Relaxed point defects in AgAu2O15Sc6Ga3 (Cmc21)

Each is one defect in a periodic cell, named by the atoms that it adds and removes. Nearby atoms may have rearranged, and its site needn't be the most stable one. Unless it was free, the lattice is the bulk crystal's, which may come from another functional.

Ga in place of one Au atom (Ag6Au11Ga19O90Sc36, charge +2), relaxed in r2SCAN:
162
Lattice="-9.7895 0 0 -4.8947 -8.4784 0 0 0 23.925" pbc="T T T"
Ag -9.73 -5.492 0.006
O -13.042 -5.731 1.722
O -11.386 -8.474 2
O -4.895 -8.412 2.041
O -6.459 -5.678 2.011
O -11.352 -2.835 2.004
O -8.192 -2.841 2.019
O -4.897 -2.751 2.045
O -3.306 -0.025 2.014
O -9.784 -5.591 2.069
Sc -8.162 -6.581 2.948
Sc -3.262 -3.736 2.881
Sc -11.372 -6.587 3.01
Sc -6.503 -3.754 2.963
Sc -8.167 -0.938 2.985
Sc -1.622 -0.937 2.97
Sc -4.921 -6.621 3.222
Sc -9.78 -3.777 3.204
Sc -4.877 -0.958 3.208
O -6.598 -7.567 4.018
O -12.985 -7.54 3.992
O -9.777 -7.47 4.013
O -11.539 -4.736 3.977
O -8.07 -4.744 4.009
O -4.836 -4.658 3.967
O -6.592 -1.903 4.007
O -3.186 -1.948 4
O -9.788 -1.807 4.01
O -4.9 -6.599 5.736
O -9.798 -3.78 5.717
O -4.885 -0.947 5.737
Ga -13.049 -7.531 5.979
Ga -9.787 -7.54 5.992
Ga -6.534 -7.537 5.995
O -11.415 -6.591 6
Ga -11.432 -4.71 5.971
Ga -8.15 -4.709 5.973
Ga -4.887 -4.714 5.966
O -6.509 -3.767 6.001
Ga -9.79 -1.888 5.978
Ga -6.526 -1.881 5.98
Ga -3.256 -1.888 5.982
O -8.161 -0.935 6.015
O -1.631 -0.942 6.032
O -8.163 -6.593 6.05
O -3.268 -3.767 6.068
O -9.795 -7.622 7.922
O -13.095 -7.492 7.914
O -6.467 -7.498 7.923
O -4.9 -4.801 7.912
O -11.357 -4.679 7.912
O -8.201 -4.659 7.909
O -9.782 -1.971 7.911
O -6.471 -1.845 7.912
O -3.311 -1.835 7.921
Sc -3.271 -3.763 8.849
Sc -11.402 -6.586 8.887
Sc -8.164 -6.585 8.865
Sc -6.505 -3.762 8.876
Sc -8.163 -0.935 8.873
Sc -1.612 -0.937 8.877
Sc -4.888 -6.606 9.064
Sc -9.782 -3.783 9.06
Sc -4.887 -0.958 9.068
O -11.46 -8.46 9.942
O -8.11 -8.451 9.94
O -9.779 -5.7 9.881
O -13.006 -5.624 9.938
O -6.566 -5.631 9.939
O -4.887 -2.879 9.878
O -8.11 -2.802 9.939
O -1.669 -2.809 9.934
O -9.782 -0.051 9.88
Au -11.416 -8.45 11.977
Au -8.158 -8.456 11.975
Ag -9.798 -5.748 11.975
Au -6.52 -5.627 11.975
Au -3.268 -5.628 11.974
Ag -4.902 -2.927 11.972
Au -8.162 -2.803 11.974
Au -1.625 -2.8 11.971
Ag -9.803 -0.098 11.974
O -11.366 -8.446 14.011
O -8.22 -8.446 14.011
O -6.472 -5.621 14.01
O -3.325 -5.618 14.009
O -11.369 -2.792 14.008
O -8.219 -2.792 14.009
O -9.799 -5.723 14.069
O -4.902 -2.895 14.067
O -9.801 -0.07 14.068
Sc -13.072 -7.542 14.903
Sc -6.524 -7.543 14.915
Sc -11.418 -4.716 14.918
Sc -8.176 -4.717 14.906
Sc -6.521 -1.892 14.912
Sc -3.282 -1.893 14.91
Sc -9.798 -7.521 15.198
Sc -4.899 -4.693 15.198
Sc -9.799 -1.869 15.194
O -4.897 -6.684 16.031
O -11.53 -6.554 16.032
O -8.065 -6.549 16.032
O -9.792 -3.855 16.021
O -6.629 -3.725 16.027
O -3.171 -3.718 16.034
O -4.896 -1.03 16.034
O -8.065 -0.893 16.025
O -1.743 -0.898 16.039
O -4.895 -4.7 17.745
O -9.793 -1.877 17.742
O -9.797 -7.522 17.756
Ga -9.793 -3.762 17.947
Ga -8.157 -0.945 17.944
Ga -11.43 -6.586 17.961
Ga -8.156 -6.588 17.956
Ga -4.895 -6.583 17.957
Ga -6.533 -3.769 17.955
Ga -3.261 -3.776 17.971
Ga -4.9 -0.936 17.958
Ga -1.641 -0.943 17.962
O -11.417 -4.707 18.131
O -8.165 -4.703 18.148
O -6.528 -1.888 18.149
O -13.059 -7.538 18.17
O -6.519 -7.53 18.164
O -3.276 -1.898 18.184
O -11.374 -6.613 19.944
O -8.248 -6.638 19.914
O -4.882 -6.454 19.935
O -6.441 -3.826 19.923
O -9.807 -3.655 19.919
O -8.25 -0.997 19.91
O -1.551 -0.991 19.918
O -4.915 -0.81 19.916
O -3.34 -3.871 19.962
Sc -13.081 -7.563 20.712
Sc -6.53 -7.534 20.762
Sc -11.382 -4.689 20.813
Sc -8.177 -4.708 20.781
Sc -6.523 -1.894 20.77
Sc -3.287 -1.886 20.765
Sc -9.79 -7.507 21.061
Sc -4.925 -4.681 21.102
Sc -9.798 -1.869 21.073
O -4.897 -8.394 21.869
O -6.595 -5.688 21.909
O -9.789 -5.57 21.87
O -8.1 -2.848 21.901
O -1.7 -2.846 21.906
O -4.908 -2.735 21.855
O -6.613 -0.002 21.916
O -3.215 -0.026 21.897
O -13.05 -5.743 22.191
Au -11.479 -8.417 23.92
Ag -4.977 -8.365 23.917
Ga -13.02 -6.316 23.919
Au -6.499 -5.686 23.92
Au -11.407 -2.823 23.916
Au -8.136 -2.842 23.921
Ag -4.935 -2.649 23.912
Au -3.273 -0.025 23.916

Ga in place of one Au atom (Ag6Au11Ga19O90Sc36, charge +1, atomic moments summing to 0.8 μB), loosely relaxed in r2SCAN:
162
Lattice="-9.7895 0 0 -4.8947 -8.4784 0 0 0 23.925" pbc="T T T"
Ga -13.206 -6.33 -0.002
Ag -9.708 -5.52 0.009
Au -11.417 -2.838 0.001
Au -3.271 -0.023 -0.002
O -13.06 -5.683 1.833
O -6.452 -5.675 2.017
O -11.346 -2.835 2.02
O -8.192 -2.847 2.023
O -6.476 -0.006 2.02
O -3.3 -0.029 2.027
O -4.901 -8.428 2.085
O -9.776 -5.585 2.077
O -4.894 -2.751 2.058
Sc -3.262 -3.762 2.879
Sc -11.391 -6.576 2.976
Sc -8.158 -6.583 2.95
Sc -6.501 -3.753 2.96
Sc -8.162 -0.932 2.969
Sc -1.614 -0.937 2.992
Sc -4.894 -6.612 3.217
Sc -9.776 -3.778 3.217
Sc -4.88 -0.955 3.217
O -12.971 -7.551 4.014
O -6.603 -7.557 4.035
O -9.775 -7.458 4.025
O -11.526 -4.734 4.006
O -8.06 -4.749 4.026
O -4.849 -4.643 3.998
O -6.598 -1.912 4.025
O -3.184 -1.948 4.021
O -9.774 -1.814 4.034
O -4.892 -6.6 5.75
O -9.789 -3.78 5.741
O -4.89 -0.945 5.749
Ga -13.045 -7.534 5.986
Ga -9.787 -7.538 5.987
Ga -6.528 -7.536 5.994
O -11.415 -6.591 6.043
Ga -11.426 -4.711 5.974
Ga -8.147 -4.709 5.984
Ga -4.889 -4.714 5.966
O -6.512 -3.767 6.05
Ga -9.786 -1.889 5.989
Ga -6.525 -1.883 5.986
Ga -3.256 -1.886 5.979
O -8.16 -6.592 6.099
O -3.265 -3.768 6.116
O -8.158 -0.937 6.069
O -1.626 -0.942 6.056
O -9.796 -7.63 7.926
O -13.1 -7.487 7.926
O -6.455 -7.498 7.93
O -4.902 -4.811 7.919
O -11.343 -4.676 7.92
O -8.207 -4.654 7.924
O -9.786 -1.979 7.924
O -6.46 -1.842 7.925
O -3.314 -1.824 7.923
Sc -8.163 -6.586 8.839
Sc -3.269 -3.762 8.817
Sc -11.399 -6.586 8.876
Sc -6.503 -3.763 8.867
Sc -8.161 -0.935 8.855
Sc -1.611 -0.937 8.871
Sc -4.885 -6.606 9.076
Sc -9.781 -3.783 9.077
Sc -4.884 -0.957 9.077
O -11.464 -8.458 9.941
O -8.104 -8.446 9.937
O -9.776 -5.708 9.882
O -13 -5.617 9.934
O -6.571 -5.631 9.936
O -4.88 -2.885 9.873
O -8.104 -2.797 9.94
O -1.678 -2.808 9.933
O -9.779 -0.055 9.881
Au -11.416 -8.447 11.972
Au -8.154 -8.449 11.97
Ag -9.794 -5.75 11.972
Au -6.519 -5.622 11.97
Au -3.259 -5.621 11.968
Ag -4.895 -2.93 11.964
Au -8.156 -2.798 11.971
Au -1.627 -2.796 11.968
Ag -9.8 -0.1 11.969
O -11.368 -8.446 14.004
O -8.221 -8.444 14.004
O -6.475 -5.619 14.004
O -3.325 -5.617 14.003
O -11.37 -2.795 14.003
O -8.221 -2.792 14.004
O -9.801 -5.72 14.064
O -4.906 -2.894 14.057
O -9.802 -0.068 14.059
Sc -13.073 -7.541 14.9
Sc -6.525 -7.542 14.91
Sc -11.419 -4.717 14.926
Sc -8.179 -4.716 14.908
Sc -6.523 -1.892 14.91
Sc -3.285 -1.892 14.904
Sc -9.8 -7.519 15.198
Sc -4.903 -4.692 15.197
Sc -9.8 -1.869 15.196
O -4.898 -6.681 16.018
O -11.53 -6.56 16.019
O -8.066 -6.549 16.021
O -9.789 -3.85 16.014
O -6.629 -3.725 16.019
O -3.179 -3.716 16.017
O -4.899 -1.027 16.017
O -8.069 -0.893 16.014
O -1.741 -0.897 16.022
O -9.797 -7.523 17.734
O -4.895 -4.699 17.73
O -9.794 -1.879 17.727
Ga -8.157 -0.943 17.942
Ga -4.9 -0.936 17.949
Ga -11.429 -6.587 17.961
Ga -8.157 -6.59 17.955
Ga -4.896 -6.585 17.95
Ga -9.797 -3.765 17.955
Ga -6.533 -3.767 17.955
Ga -3.259 -3.772 17.964
Ga -1.643 -0.943 17.953
O -13.059 -7.537 18.137
O -6.521 -7.532 18.129
O -11.421 -4.71 18.078
O -8.167 -4.706 18.122
O -6.525 -1.885 18.114
O -3.277 -1.891 18.135
O -11.367 -6.61 19.926
O -8.244 -6.639 19.904
O -4.887 -6.46 19.911
O -6.445 -3.82 19.91
O -3.329 -3.846 19.933
O -9.818 -3.671 19.913
O -8.239 -0.994 19.896
O -1.565 -0.995 19.899
O -4.907 -0.817 19.903
Sc -13.08 -7.545 20.736
Sc -6.521 -7.538 20.766
Sc -8.178 -4.707 20.779
Sc -6.52 -1.888 20.78
Sc -3.287 -1.883 20.774
Sc -11.418 -4.709 20.867
Sc -9.8 -1.869 21.045
Sc -9.795 -7.513 21.055
Sc -4.9 -4.686 21.082
O -4.906 -8.412 21.832
O -6.581 -5.685 21.902
O -9.781 -5.58 21.869
O -8.106 -2.849 21.896
O -1.696 -2.835 21.91
O -4.903 -2.74 21.851
O -6.603 -0.011 21.896
O -3.213 -0.022 21.896
O -13.028 -5.686 22.097
Ag -5.027 -8.458 23.92
Au -11.478 -8.404 23.921
Au -6.461 -5.676 23.918
Au -8.147 -2.839 23.921
Ag -4.941 -2.636 23.917

Au in place of one O atom (Ag6Au13Ga18O89Sc36, charge +1), relaxed in r2SCAN:
162
Lattice="-9.7895 0 0 -4.8947 -8.4784 0 0 0 23.925" pbc="T T T"
Ag -4.914 -8.377 0.007
Au -13.048 -5.664 0.005
Au -8.153 -2.837 -0.001
Au -6.519 -0.04 0.013
O -3.267 -5.653 2.039
O -6.399 -5.642 2.033
O -11.297 -2.827 2.032
O -8.159 -2.823 2.04
O -6.407 -0.002 2.047
O -3.266 -0.002 2.033
O -14.613 -8.365 2.097
O -9.731 -5.536 2.088
O -4.837 -2.715 2.091
Sc -11.351 -6.55 2.918
Sc -8.102 -6.546 2.902
Sc -6.452 -3.722 2.932
Sc -3.214 -3.726 2.914
Sc -8.105 -0.897 2.942
Sc -1.554 -0.896 2.908
Sc -4.825 -6.567 3.229
Sc -9.727 -3.745 3.225
Sc -4.837 -0.924 3.223
O -6.566 -7.543 4.037
O -9.724 -7.394 4.03
O -7.987 -4.721 4.049
O -3.086 -1.899 4.033
O -9.729 -1.751 4.048
O -12.88 -7.534 4.064
O -11.475 -4.727 4.057
O -4.822 -4.575 4.06
O -6.58 -1.905 4.062
O -9.729 -3.741 5.734
O -4.833 -0.914 5.695
O -4.826 -6.56 5.751
Ga -9.702 -7.513 5.934
Ga -3.189 -1.822 5.937
Ga -12.986 -7.482 6.001
Ga -6.46 -7.491 5.957
Ga -11.36 -4.672 5.974
Ga -8.077 -4.663 5.967
Ga -4.817 -4.686 5.995
Ga -9.712 -1.847 5.968
Ga -6.464 -1.84 5.993
O -11.336 -6.566 6.206
O -8.086 -6.554 6.162
O -6.427 -3.735 6.193
O -3.204 -3.711 6.204
O -8.094 -0.873 6.177
O -1.554 -0.889 6.163
O -9.682 -7.668 7.882
O -6.346 -7.42 7.927
O -11.294 -4.63 7.942
O -8.176 -4.601 7.901
O -9.707 -1.979 7.902
O -6.372 -1.778 7.931
O -3.3 -1.736 7.881
O -13.079 -7.382 8.002
O -4.772 -4.838 7.997
Sc -11.239 -6.63 8.653
Sc -3.217 -3.603 8.654
Sc -1.541 -0.888 8.749
Sc -8.087 -6.55 8.757
Sc -6.438 -3.72 8.798
Sc -8.096 -0.899 8.828
Sc -9.704 -3.74 9.078
Sc -4.902 -6.622 9.169
Sc -4.824 -0.919 9.155
O -9.68 -5.714 9.816
O -4.804 -2.864 9.839
O -11.398 -8.396 9.905
O -8.012 -8.403 9.9
O -6.599 -5.566 9.915
O -8.018 -2.759 9.916
O -1.616 -2.688 9.868
O -9.755 -0.105 9.869
Au -12.112 -5.142 10.888
Ag -9.621 -5.833 11.93
Ag -4.831 -2.997 11.935
Au -8.134 -2.825 11.946
Au -1.64 -2.706 11.917
Au -3.261 -0.005 11.928
Au -11.453 -8.4 11.953
Au -4.194 -6.313 12.013
Au -6.744 -5.561 11.953
Ag -9.887 -0.372 11.968
O -1.664 -2.818 13.94
O -11.478 -8.452 13.983
O -9.835 -5.742 14.007
O -6.61 -5.636 13.973
O -8.289 -2.866 13.965
O -4.94 -2.938 14.018
O -9.836 -0.105 14.049
O -3.392 -0.039 13.951
O -3.417 -5.71 14.119
Sc -11.51 -4.779 14.844
Sc -6.588 -1.931 14.844
Sc -6.596 -7.586 14.868
Sc -3.353 -1.934 14.939
Sc -8.257 -4.751 14.995
Sc -13.141 -7.56 15.082
Sc -9.863 -7.562 15.141
Sc -4.947 -4.741 15.18
Sc -9.862 -1.912 15.176
O -5.074 -6.708 16.013
O -11.495 -6.555 16.006
O -8.138 -6.636 15.99
O -9.912 -3.874 15.988
O -3.218 -3.764 16.001
O -6.666 -3.728 15.992
O -4.99 -1.054 15.982
O -8.119 -1.02 15.996
O -1.783 -0.922 15.991
O -9.845 -7.572 17.747
O -4.949 -4.733 17.715
O -9.855 -1.905 17.72
O -13.12 -7.566 17.824
Ga -8.217 -6.63 17.94
Ga -9.853 -3.793 17.932
Ga -6.593 -3.8 17.93
Ga -3.313 -3.798 17.941
Ga -8.215 -0.974 17.949
Ga -4.954 -0.973 17.933
Ga -1.703 -0.974 17.938
Ga -11.478 -6.635 17.958
Ga -4.961 -6.619 17.959
O -8.227 -4.746 17.955
O -3.331 -1.915 18.021
O -6.589 -7.572 18.162
O -11.473 -4.749 18.157
O -6.579 -1.917 18.152
O -11.469 -6.724 19.891
O -8.299 -6.632 19.891
O -4.887 -6.543 19.888
O -6.543 -3.885 19.88
O -3.404 -3.823 19.888
O -9.804 -3.696 19.883
O -1.637 -1.051 19.89
O -8.297 -0.95 19.885
O -4.924 -0.87 19.891
Sc -6.574 -7.576 20.725
Sc -11.468 -4.748 20.721
Sc -6.572 -1.921 20.722
Sc -3.339 -1.921 20.845
Sc -13.126 -7.573 20.947
Sc -8.232 -4.746 20.872
Sc -9.849 -7.554 21.03
Sc -4.956 -4.721 21.029
Sc -9.854 -1.899 21.031
O -9.881 -5.625 21.833
O -4.979 -2.799 21.831
O -4.993 -8.456 21.855
O -13.048 -5.671 21.909
O -6.617 -5.732 21.896
O -8.151 -2.852 21.894
O -1.729 -2.904 21.893
O -6.612 -0.086 21.916
O -3.259 -0.036 21.891
Au -6.515 -5.678 23.92
Ag -9.8 -5.538 23.916
Au -11.414 -2.858 23.918
Ag -4.904 -2.719 23.915
Au -3.256 -0.02 23.918

Au in place of one O atom (Ag6Au13Ga18O89Sc36, charge +3), loosely relaxed in r2SCAN:
162
Lattice="-9.7895 0 0 -4.8947 -8.4784 0 0 0 23.925" pbc="T T T"
Ag -4.925 -8.376 0.005
Au -3.262 -5.65 0.003
Au -6.509 -0.055 0.011
O -3.285 -5.658 2.031
O -6.422 -5.65 2.026
O -11.319 -2.838 2.023
O -8.178 -2.83 2.032
O -6.431 -0.013 2.041
O -3.286 -0.008 2.022
O -4.844 -8.376 2.09
O -9.751 -5.544 2.082
O -4.859 -2.725 2.086
Sc -11.37 -6.558 2.921
Sc -8.124 -6.553 2.906
Sc -6.472 -3.73 2.937
Sc -3.236 -3.733 2.92
Sc -8.127 -0.907 2.947
Sc -1.574 -0.905 2.907
Sc -4.846 -6.577 3.221
Sc -9.748 -3.756 3.222
Sc -4.86 -0.934 3.221
O -6.586 -7.553 4.031
O -9.747 -7.404 4.027
O -3.108 -1.905 4.03
O -9.752 -1.764 4.048
O -12.903 -7.543 4.062
O -11.495 -4.737 4.057
O -8.01 -4.728 4.052
O -4.846 -4.586 4.061
O -6.604 -1.917 4.065
O -4.86 -0.924 5.701
O -4.852 -6.572 5.763
O -9.755 -3.754 5.754
Ga -9.728 -7.524 5.929
Ga -6.488 -7.505 5.944
Ga -3.216 -1.832 5.931
Ga -13.011 -7.494 5.995
Ga -11.386 -4.683 5.973
Ga -8.103 -4.679 5.969
Ga -4.84 -4.697 5.992
Ga -9.742 -1.858 5.965
Ga -6.49 -1.85 5.995
O -11.36 -6.576 6.216
O -8.112 -6.568 6.17
O -6.452 -3.746 6.221
O -3.227 -3.719 6.212
O -8.121 -0.884 6.198
O -1.582 -0.9 6.176
O -9.708 -7.677 7.889
O -6.378 -7.432 7.928
O -8.202 -4.62 7.915
O -9.738 -1.99 7.911
O -6.395 -1.778 7.944
O -3.333 -1.741 7.885
O -13.103 -7.387 8.014
O -4.788 -4.852 8.006
O -11.331 -4.647 7.963
Sc -11.256 -6.638 8.634
Sc -3.243 -3.604 8.638
Sc -1.571 -0.901 8.739
Sc -8.118 -6.56 8.759
Sc -6.458 -3.727 8.778
Sc -8.126 -0.91 8.811
Sc -4.944 -6.651 9.13
Sc -9.728 -3.75 9.071
Sc -4.853 -0.927 9.158
O -9.726 -5.725 9.832
O -4.821 -2.877 9.846
O -11.435 -8.374 9.922
O -8.043 -8.41 9.906
O -6.598 -5.583 9.918
O -8.036 -2.77 9.919
O -1.653 -2.711 9.868
O -9.788 -0.115 9.876
Au -12.153 -5.143 11.027
Au -8.168 -8.473 11.925
Ag -9.582 -5.802 11.931
Au -6.67 -5.576 11.938
Ag -4.81 -3.012 11.93
Au -8.113 -2.838 11.943
Au -1.645 -2.722 11.898
Au -11.512 -8.316 11.957
Ag -9.936 -0.449 11.968
Au -4.154 -6.495 12.173
O -8.254 -2.866 13.95
O -1.649 -2.805 13.914
O -3.37 -0.031 13.936
O -11.48 -8.417 13.976
O -9.791 -5.72 13.994
O -6.575 -5.623 13.951
O -4.906 -2.924 14.003
O -9.803 -0.08 14.039
O -3.378 -5.716 14.123
Sc -11.47 -4.763 14.843
Sc -6.562 -1.918 14.833
Sc -6.571 -7.574 14.868
Sc -8.225 -4.74 15.032
Sc -3.331 -1.921 14.962
Sc -9.836 -7.546 15.129
Sc -13.11 -7.551 15.191
Sc -4.919 -4.719 15.185
Sc -9.837 -1.9 15.16
O -5.066 -6.683 16.01
O -8.113 -6.638 15.979
O -11.445 -6.525 16.006
O -9.893 -3.85 15.974
O -3.19 -3.762 15.99
O -6.623 -3.708 15.979
O -8.094 -1.036 15.989
O -4.977 -1.03 15.966
O -1.745 -0.909 15.976
O -13.094 -7.557 17.738
O -4.922 -4.721 17.715
O -9.833 -1.894 17.728
O -9.822 -7.56 17.757
Ga -8.194 -6.618 17.935
O -8.202 -4.735 17.89
Ga -9.826 -3.783 17.927
Ga -6.569 -3.79 17.926
Ga -3.289 -3.782 17.937
Ga -4.933 -0.96 17.926
Ga -1.681 -0.964 17.931
Ga -11.453 -6.62 17.965
Ga -4.937 -6.608 17.963
O -3.31 -1.901 17.973
Ga -8.192 -0.968 17.954
O -6.566 -7.562 18.163
O -11.448 -4.733 18.16
O -6.555 -1.908 18.154
O -11.468 -6.717 19.888
O -8.275 -6.603 19.889
O -4.849 -6.543 19.883
O -6.538 -3.881 19.877
O -3.381 -3.797 19.886
O -9.766 -3.695 19.881
O -1.63 -1.045 19.887
O -8.272 -0.919 19.881
O -4.893 -0.867 19.889
Sc -6.553 -7.567 20.709
Sc -11.446 -4.734 20.708
Sc -6.548 -1.91 20.708
Sc -8.213 -4.736 20.899
Sc -3.321 -1.91 20.862
Sc -13.106 -7.562 20.973
Sc -9.828 -7.542 21.004
Sc -4.935 -4.707 21.006
Sc -9.834 -1.886 21.005
O -9.871 -5.621 21.837
O -4.967 -2.793 21.835
O -4.981 -8.451 21.859
O -6.584 -5.726 21.901
O -13.031 -5.648 21.915
O -1.697 -2.895 21.896
O -8.135 -2.828 21.902
O -6.58 -0.078 21.921
O -3.243 -0.014 21.896
Au -6.504 -5.69 23.919
Ag -9.813 -5.533 23.915
Au -11.405 -2.871 23.915
Au -8.155 -2.826 23.922
Ag -4.913 -2.714 23.915
Au -3.258 -0.011 23.914

Au in place of one O atom (Ag6Au13Ga18O89Sc36, charge -1), relaxed in r2SCAN:
162
Lattice="-9.7895 0 0 -4.8947 -8.4784 0 0 0 23.925" pbc="T T T"
O -11.292 -8.468 2.023
O -8.149 -8.465 2.025
O -6.386 -5.637 2.027
O -3.255 -5.64 2.022
O -11.285 -2.814 2.021
O -8.145 -2.809 2.029
O -14.6 -8.351 2.079
O -9.713 -5.528 2.08
O -4.822 -2.703 2.078
Sc -11.338 -6.541 2.91
Sc -8.087 -6.535 2.925
Sc -6.436 -3.714 2.935
Sc -3.204 -3.715 2.913
Sc -8.092 -0.881 2.939
Sc -1.539 -0.88 2.906
Sc -4.812 -6.557 3.243
Sc -9.709 -3.733 3.229
Sc -4.824 -0.91 3.226
O -12.865 -7.522 4.04
O -6.545 -7.54 4.025
O -9.721 -7.389 4.011
O -11.464 -4.715 4.024
O -7.97 -4.708 4.019
O -4.806 -4.567 4.038
O -6.563 -1.888 4.031
O -3.074 -1.884 4.019
O -9.719 -1.733 4.02
O -9.704 -3.73 5.642
O -4.808 -6.549 5.699
O -4.823 -0.9 5.655
Ga -9.689 -7.5 5.94
Ga -11.339 -4.652 5.944
Ga -3.181 -1.812 5.938
Ga -12.97 -7.47 6.005
Ga -6.439 -7.474 5.977
Ga -8.067 -4.652 5.965
Ga -4.808 -4.68 6.004
Ga -9.694 -1.845 5.953
Ga -6.448 -1.832 5.98
O -11.319 -6.548 6.146
O -8.073 -6.539 6.072
O -6.421 -3.723 6.106
O -3.193 -3.704 6.148
O -8.078 -0.868 6.108
O -1.535 -0.879 6.128
O -9.656 -7.642 7.863
O -6.34 -7.385 7.91
O -11.237 -4.586 7.861
O -8.161 -4.587 7.877
O -9.683 -2.008 7.854
O -6.354 -1.78 7.897
O -3.294 -1.718 7.853
O -13.045 -7.374 7.955
O -4.78 -4.813 7.962
Sc -11.239 -6.565 8.653
Sc -3.19 -3.623 8.652
Sc -1.515 -0.874 8.707
Sc -8.062 -6.532 8.794
Sc -6.427 -3.717 8.817
Sc -8.089 -0.885 8.808
Sc -9.719 -3.739 9.102
Sc -4.808 -0.898 9.133
Sc -4.845 -6.608 9.266
O -9.723 -0.129 9.744
O -9.646 -5.699 9.804
O -4.801 -2.835 9.833
O -11.384 -8.385 9.881
O -7.994 -8.394 9.901
O -6.588 -5.528 9.911
O -8.016 -2.75 9.917
O -1.594 -2.639 9.857
Au -12.461 -5.258 10.71
Au -11.457 -8.397 11.93
Au -8.136 -8.446 11.932
Ag -9.777 -5.787 11.924
Ag -4.85 -3.034 11.932
Au -1.704 -2.848 11.9
Ag -10.003 -0.601 11.927
Au -6.764 -5.526 11.978
Au -8.136 -2.818 11.954
Au -4.302 -6.598 12.158
O -9.888 -5.762 14.044
O -6.613 -5.635 14.039
O -4.975 -2.95 14.035
O -1.678 -2.879 13.952
O -8.296 -2.834 13.992
O -6.545 -0.009 13.98
O -3.39 -0.014 13.967
O -3.396 -5.628 14.2
O -0.107 -0.185 14.154
Sc -13.157 -7.57 14.888
Sc -6.593 -7.593 14.899
Sc -11.518 -4.78 14.937
Sc -8.267 -4.756 14.922
Sc -6.594 -1.934 14.887
Sc -3.356 -1.941 14.878
Sc -9.872 -7.567 15.167
Sc -4.952 -4.747 15.207
Sc -9.869 -1.911 15.228
O -5.013 -6.744 16.039
O -11.562 -6.637 16.043
O -8.152 -6.607 16.026
O -9.872 -3.905 16.036
O -6.715 -3.735 16.033
O -4.965 -1.074 16.009
O -8.109 -0.951 16.03
O -1.849 -0.957 16.034
O -3.239 -3.699 16.053
O -4.958 -4.739 17.719
O -9.858 -1.906 17.712
O -9.846 -7.578 17.759
Ga -6.597 -3.801 17.948
Ga -8.212 -0.977 17.949
Ga -4.957 -0.975 17.944
Ga -11.482 -6.644 17.961
Ga -8.22 -6.635 17.954
Ga -4.967 -6.625 17.955
Ga -9.857 -3.798 17.956
Ga -3.322 -3.801 17.963
Ga -1.711 -0.981 17.954
O -13.127 -7.572 18.139
O -11.482 -4.756 18.122
O -8.228 -4.751 18.127
O -6.592 -7.579 18.152
O -6.577 -1.918 18.156
O -3.341 -1.918 18.186
O -11.401 -6.684 19.91
O -8.299 -6.679 19.911
O -4.958 -6.502 19.904
O -6.506 -3.865 19.901
O -3.402 -3.871 19.908
O -9.852 -3.679 19.901
O -8.305 -1.036 19.9
O -1.601 -1.035 19.906
O -4.961 -0.848 19.913
Sc -13.131 -7.577 20.768
Sc -6.575 -7.577 20.77
Sc -11.469 -4.752 20.785
Sc -8.233 -4.749 20.778
Sc -6.573 -1.923 20.763
Sc -3.342 -1.922 20.754
Sc -9.851 -7.555 21.077
Sc -4.959 -4.727 21.078
Sc -9.851 -1.899 21.079
O -4.951 -8.434 21.841
O -9.847 -5.608 21.846
O -4.952 -2.784 21.836
O -13.052 -5.72 21.896
O -6.65 -5.719 21.902
O -8.153 -2.89 21.896
O -1.757 -2.891 21.896
O -6.656 -0.066 21.897
O -3.257 -0.068 21.893
Ag -4.868 -8.35 23.917
Au -13.046 -5.679 23.917
Au -6.522 -5.674 23.923
Ag -9.765 -5.524 23.92
Au -11.42 -2.845 23.916
Au -8.148 -2.848 23.921
Ag -4.876 -2.698 23.913
Au -6.535 -0.023 23.917
Au -3.25 -0.026 23.916
